Relaxed structures: Pnma TiB(001) on Fm-3m Al(100)

2 cells of TiB(001) on 5 of Al(100), with [100] along [01-3]; the film is strained by +3.2% and +3.1% in the plane and −1.1% along its normal. The learned potential PET-MAD placed the film on the substrate, for up to three pairs of terminations. DFT then relaxed up to 6 Å on each side of the interface, with the rest of the substrate held and the rest of the film rigid, and the same atoms of each slab alone.

The interface (30 Al, 24 B and 24 Ti atoms), relaxed in r2SCAN+rVV10:
78
Lattice="2.8127 5.6254 0 -5.6254 2.8127 0 0 0 38.4" pbc="T T F"
Al -1.409 1.403 7.189
Al -4.221 4.216 7.189
Al -1.409 4.216 7.189
Al 1.404 4.216 7.189
Al -1.409 7.028 7.189
Al -2.815 2.811 9.219
Al -0.002 2.811 9.219
Al -2.815 5.624 9.219
Al -0.003 5.624 9.219
Al 2.81 5.624 9.219
Al -1.407 1.406 11.232
Al -4.219 4.219 11.232
Al -1.407 4.219 11.232
Al 1.406 4.219 11.232
Al -1.407 7.031 11.232
Al -5.602 2.811 13.207
Al -2.781 2.828 13.225
Al -0.002 2.85 13.242
Al -0.045 5.592 13.233
Al -2.823 5.66 13.237
Al -1.439 1.352 15.056
Al -4.196 4.234 15.141
Al 1.44 4.281 15.246
Al -1.395 7.081 15.266
Al -1.504 4.355 15.366
Al -0.074 2.723 16.836
Al -2.514 1.769 17.406
Al -5.135 2.981 17.357
Al -1.924 6.056 17.965
Al 0.928 4.807 18.073
B -0.795 1.335 18.952
B -3.609 2.751 19.025
Ti -1.435 3.604 18.98
Ti -4.222 4.969 18.991
Ti 0.014 6.465 20.033
Ti -2.79 7.867 20.028
B 0.586 4.079 20.233
B -2.232 5.475 20.239
B -0.972 4.477 21.096
B -3.788 5.885 21.092
Ti -0.394 2.125 21.152
Ti -3.205 3.534 21.174
Ti 1.032 4.976 22.317
Ti -1.778 6.381 22.314
B -2.38 1.665 22.41
B -5.196 3.073 22.412
B -0.807 1.298 23.329
B -3.621 2.701 23.332
Ti -1.393 3.634 23.418
Ti -4.211 5.043 23.417
Ti 0.014 6.456 24.571
Ti -2.798 7.862 24.571
B 0.601 4.112 24.66
B -2.212 5.518 24.66
B -0.969 4.487 25.573
B -3.782 5.893 25.573
Ti -0.385 2.14 25.659
Ti -3.198 3.546 25.659
Ti 1.014 4.941 26.8
Ti -1.798 6.348 26.8
B -2.375 1.677 26.892
B -5.188 3.084 26.892
B -0.811 1.289 27.806
B -3.623 2.696 27.806
Ti -1.406 3.616 27.933
Ti -4.219 5.022 27.933
Ti -0.002 6.426 29.01
Ti -2.814 7.832 29.01
B 0.581 4.074 29.192
B -2.232 5.48 29.192
B -0.972 4.485 30.051
B -3.784 5.892 30.051
Ti -0.405 2.103 30.278
Ti -3.218 3.509 30.278
B -2.452 1.526 31.085
B -5.264 2.932 31.085
Ti 1.072 5.056 31.242
Ti -1.741 6.462 31.242

The strained slab of Pnma TiB(001) alone (24 B and 24 Ti atoms), relaxed in r2SCAN+rVV10:
48
Lattice="2.8127 5.6254 0 -5.6254 2.8127 0 0 0 25.6" pbc="T T F"
Ti -1.446 3.543 6.658
Ti -4.258 4.949 6.658
B -0.725 1.468 6.862
B -3.537 2.875 6.862
Ti 0.032 6.497 7.616
Ti -2.781 7.903 7.616
B 0.594 4.105 7.865
B -2.219 5.511 7.865
B -0.966 4.502 8.71
B -3.779 5.908 8.71
Ti -0.375 2.167 8.903
Ti -3.188 3.573 8.903
Ti 1.031 4.979 9.981
Ti -1.782 6.386 9.981
B -2.381 1.672 10.101
B -5.194 3.078 10.101
B -0.818 1.283 11.034
B -3.63 2.689 11.034
Ti -1.39 3.653 11.091
Ti -4.203 5.059 11.091
B 0.596 4.109 12.344
B -2.217 5.516 12.344
Ti 0.009 6.453 12.256
Ti -2.803 7.859 12.256
Ti -0.39 2.137 13.344
Ti -3.203 3.543 13.344
B -0.974 4.484 13.257
B -3.787 5.891 13.257
Ti 1.01 4.939 14.485
Ti -1.803 6.345 14.485
B -2.38 1.675 14.577
B -5.192 3.081 14.577
B -0.816 1.287 15.49
B -3.628 2.693 15.49
Ti -1.411 3.613 15.618
Ti -4.224 5.02 15.618
Ti -0.006 6.423 16.695
Ti -2.819 7.83 16.695
B 0.576 4.072 16.877
B -2.236 5.478 16.877
B -0.977 4.483 17.736
B -3.789 5.889 17.736
Ti -0.41 2.1 17.963
Ti -3.223 3.506 17.963
B -2.457 1.523 18.77
B -5.269 2.93 18.77
Ti 1.067 5.053 18.927
Ti -1.746 6.459 18.927

The interface (30 Al, 24 B and 24 Ti atoms), relaxed in r2SCAN+rVV10:
78
Lattice="2.8127 5.6254 0 -5.6254 2.8127 0 0 0 38.4" pbc="T T F"
Al -1.409 1.403 7.159
Al -4.221 4.216 7.159
Al -1.409 4.216 7.159
Al 1.404 4.216 7.159
Al -1.409 7.028 7.159
Al -2.815 2.811 9.189
Al -0.002 2.811 9.189
Al -2.815 5.624 9.189
Al -0.003 5.624 9.189
Al 2.81 5.624 9.189
Al -1.407 1.406 11.203
Al -4.219 4.219 11.203
Al -1.407 4.219 11.203
Al 1.406 4.219 11.203
Al -1.407 7.031 11.203
Al -5.616 2.812 13.158
Al -2.795 2.833 13.243
Al -0.031 2.786 13.212
Al -2.819 5.597 13.215
Al 0.037 5.64 13.178
Al 1.372 4.085 15.12
Al -1.443 7.093 15.089
Al -1.345 1.284 15.232
Al -1.317 4.369 15.202
Al -4.202 4.209 15.33
Al -2.443 2.908 16.979
Al 2.487 5.164 17.139
Al -0.481 6.117 17.29
Al 0.076 3.611 17.8
Al -2.968 5.314 17.903
Ti -1.282 1.314 18.945
Ti -4.119 2.695 19.019
B -1.917 3.587 19.149
B 0.896 2.165 19.209
B -0.337 3.222 20.03
Ti 1.891 4.185 20.026
B -3.153 4.628 20.048
Ti -0.921 5.551 20.021
Ti 0.459 1.313 21.241
Ti -2.339 2.72 21.223
B 1.06 6.022 21.273
B -1.749 7.422 21.279
B 2.3 4.979 22.195
B -0.51 6.388 22.191
Ti 0.076 4.06 22.284
Ti -2.727 5.463 22.285
Ti -1.329 1.243 23.447
B 0.897 2.171 23.541
Ti -4.138 2.645 23.45
B -1.916 3.579 23.539
B -0.345 3.204 24.451
Ti 1.882 4.143 24.539
B -3.158 4.611 24.451
Ti -0.931 5.549 24.539
Ti 0.475 1.33 25.703
Ti -2.338 2.736 25.703
B 1.061 6.017 25.791
B -1.751 7.424 25.791
B 2.306 4.99 26.692
B -0.507 6.397 26.692
Ti 0.075 4.047 26.784
Ti -2.738 5.453 26.784
Ti -1.331 1.236 27.952
B 0.889 2.161 28.049
Ti -4.144 2.643 27.952
B -1.924 3.568 28.049
B -0.351 3.198 28.967
Ti 1.861 4.107 28.986
B -3.164 4.604 28.967
Ti -0.952 5.514 28.986
Ti 0.463 1.311 30.206
Ti -2.349 2.717 30.206
B 1.071 6.043 30.359
B -1.742 7.45 30.359
B 2.264 4.911 31.013
B -0.549 6.318 31.013
Ti 0.151 4.203 31.278
Ti -2.661 5.61 31.278

The strained slab of Pnma TiB(001) alone (24 B and 24 Ti atoms), relaxed in r2SCAN+rVV10:
48
Lattice="2.8127 5.6254 0 -5.6254 2.8127 0 0 0 25.6" pbc="T T F"
Ti -1.241 1.387 6.604
Ti -4.054 2.794 6.604
B 0.855 2.063 6.931
B -1.958 3.469 6.931
B -0.342 3.186 7.639
B -3.155 4.592 7.639
Ti 1.879 4.112 7.705
Ti -0.934 5.518 7.705
B 1.073 6.015 8.918
B -1.74 7.421 8.918
Ti 0.474 1.302 8.963
Ti -2.338 2.709 8.963
B 2.309 4.971 9.845
B -0.504 6.377 9.845
Ti 0.09 4.049 9.943
Ti -2.723 5.456 9.943
Ti -1.322 1.225 11.123
Ti -4.135 2.631 11.123
B 0.908 2.17 11.227
B -1.904 3.576 11.227
B -0.335 3.199 12.13
B -3.147 4.605 12.13
Ti 1.892 4.137 12.218
Ti -0.921 5.544 12.218
Ti 0.485 1.324 13.382
Ti -2.328 2.73 13.382
B 1.071 6.012 13.47
B -1.741 7.418 13.47
B 2.316 4.985 14.372
B -0.497 6.391 14.372
Ti 0.085 4.041 14.463
Ti -2.728 5.448 14.463
Ti -1.321 1.231 15.631
Ti -4.134 2.637 15.631
B 0.899 2.156 15.729
B -1.914 3.562 15.729
B -0.341 3.192 16.646
B -3.154 4.598 16.646
Ti 1.871 4.102 16.665
Ti -0.942 5.508 16.665
Ti 0.473 1.305 17.885
Ti -2.339 2.712 17.885
B 1.081 6.038 18.038
B -1.731 7.444 18.038
B 2.274 4.906 18.692
B -0.539 6.312 18.692
Ti 0.161 4.198 18.957
Ti -2.651 5.604 18.957

The interface (30 Al, 24 B and 24 Ti atoms), relaxed in r2SCAN+rVV10:
78
Lattice="2.8127 5.6254 0 -5.6254 2.8127 0 0 0 38.4" pbc="T T F"
Al -1.409 1.403 6.924
Al -4.221 4.216 6.924
Al -1.409 4.216 6.924
Al 1.404 4.216 6.924
Al -1.409 7.028 6.924
Al -2.815 2.811 8.953
Al -0.002 2.811 8.953
Al -2.815 5.624 8.953
Al -0.003 5.624 8.953
Al 2.81 5.624 8.953
Al -1.407 1.406 10.967
Al -4.219 4.219 10.967
Al -1.407 4.219 10.967
Al 1.406 4.219 10.967
Al -1.407 7.031 10.967
Al -2.803 5.625 12.94
Al -5.607 2.803 12.966
Al -2.833 2.808 12.973
Al -0.043 2.785 12.981
Al 0.032 5.637 12.958
Al -1.396 4.202 14.917
Al 1.406 4.223 14.874
Al -4.224 4.254 14.965
Al -1.383 6.935 14.974
Al -1.408 1.439 15.076
Al -5.549 2.781 16.857
Al -2.898 2.929 16.927
Al -2.994 5.723 17.026
Al 0.063 4.686 17.165
Al -1.159 1.792 18.366
B 0.87 2.908 18.441
B -1.876 4.361 18.394
B -3.183 5.296 19.232
Ti -0.988 6.341 19.167
B -0.361 3.91 19.265
Ti 1.897 4.773 19.268
Ti 0.504 1.958 20.414
Ti -2.404 3.397 20.353
B -1.755 1.06 20.52
B -4.596 2.429 20.584
B 2.282 5.642 21.413
B -0.525 7.044 21.383
Ti 0.059 4.722 21.476
Ti -2.748 6.102 21.488
Ti -1.344 1.908 22.649
B 0.879 2.835 22.73
Ti -4.147 3.314 22.654
B -1.929 4.237 22.726
B -0.36 3.865 23.643
Ti 1.86 4.803 23.734
B -3.172 5.274 23.656
Ti -0.943 6.206 23.731
Ti 0.459 1.988 24.892
Ti -2.354 3.395 24.892
B -1.767 1.051 24.98
B -4.58 2.457 24.98
B 2.288 5.645 25.893
B -0.525 7.051 25.893
Ti 0.059 4.704 25.98
Ti -2.753 6.11 25.98
Ti -1.351 1.887 27.125
Ti -4.163 3.293 27.125
B 0.875 2.823 27.212
B -1.937 4.229 27.212
B -0.366 3.856 28.119
B -3.178 5.262 28.119
Ti 1.848 4.771 28.251
Ti -0.965 6.177 28.251
Ti 0.462 1.994 29.399
Ti -2.351 3.4 29.399
B -1.781 1.026 29.451
B -4.594 2.433 29.451
B 2.285 5.647 30.394
B -0.528 7.053 30.394
Ti 0.064 4.72 30.465
Ti -2.748 6.126 30.465
Ti -1.368 1.856 31.483
Ti -4.181 3.262 31.483

The strained slab of Pnma TiB(001) alone (24 B and 24 Ti atoms), relaxed in r2SCAN+rVV10:
48
Lattice="2.8127 5.6254 0 -5.6254 2.8127 0 0 0 25.92" pbc="T T F"
B 1.063 3.179 6.677
B -1.749 4.585 6.677
B -0.281 4.006 7.001
B -3.094 5.412 7.001
Ti 1.992 5.037 7.155
Ti -0.821 6.443 7.155
Ti 0.404 1.861 8.284
Ti -2.409 3.267 8.284
B -1.768 1.032 8.487
B -4.581 2.439 8.487
Ti 0.052 4.672 9.306
B 2.276 5.604 9.335
Ti -2.761 6.078 9.306
B -0.537 7.01 9.335
Ti -1.333 1.902 10.56
B 0.884 2.821 10.59
Ti -4.146 3.308 10.56
B -1.929 4.227 10.59
B -0.354 3.86 11.515
B -3.167 5.266 11.515
Ti 1.866 4.784 11.611
Ti -0.947 6.19 11.611
Ti 0.461 1.975 12.769
Ti -2.352 3.381 12.769
B -1.765 1.037 12.857
B -4.578 2.444 12.857
B 2.29 5.632 13.77
B -0.523 7.038 13.77
Ti 0.062 4.691 13.856
Ti -2.751 6.097 13.856
Ti -1.349 1.874 15.002
Ti -4.161 3.28 15.002
B 0.877 2.81 15.089
B -1.935 4.216 15.089
B -0.364 3.843 15.996
B -3.176 5.249 15.996
Ti 1.85 4.758 16.128
Ti -0.962 6.164 16.128
B -1.779 1.013 17.328
Ti 0.464 1.98 17.276
B -4.592 2.419 17.328
Ti -2.349 3.387 17.276
Ti 0.067 4.707 18.342
B 2.287 5.634 18.27
Ti -2.746 6.113 18.342
B -0.526 7.04 18.27
Ti -1.366 1.843 19.36
Ti -4.179 3.249 19.36
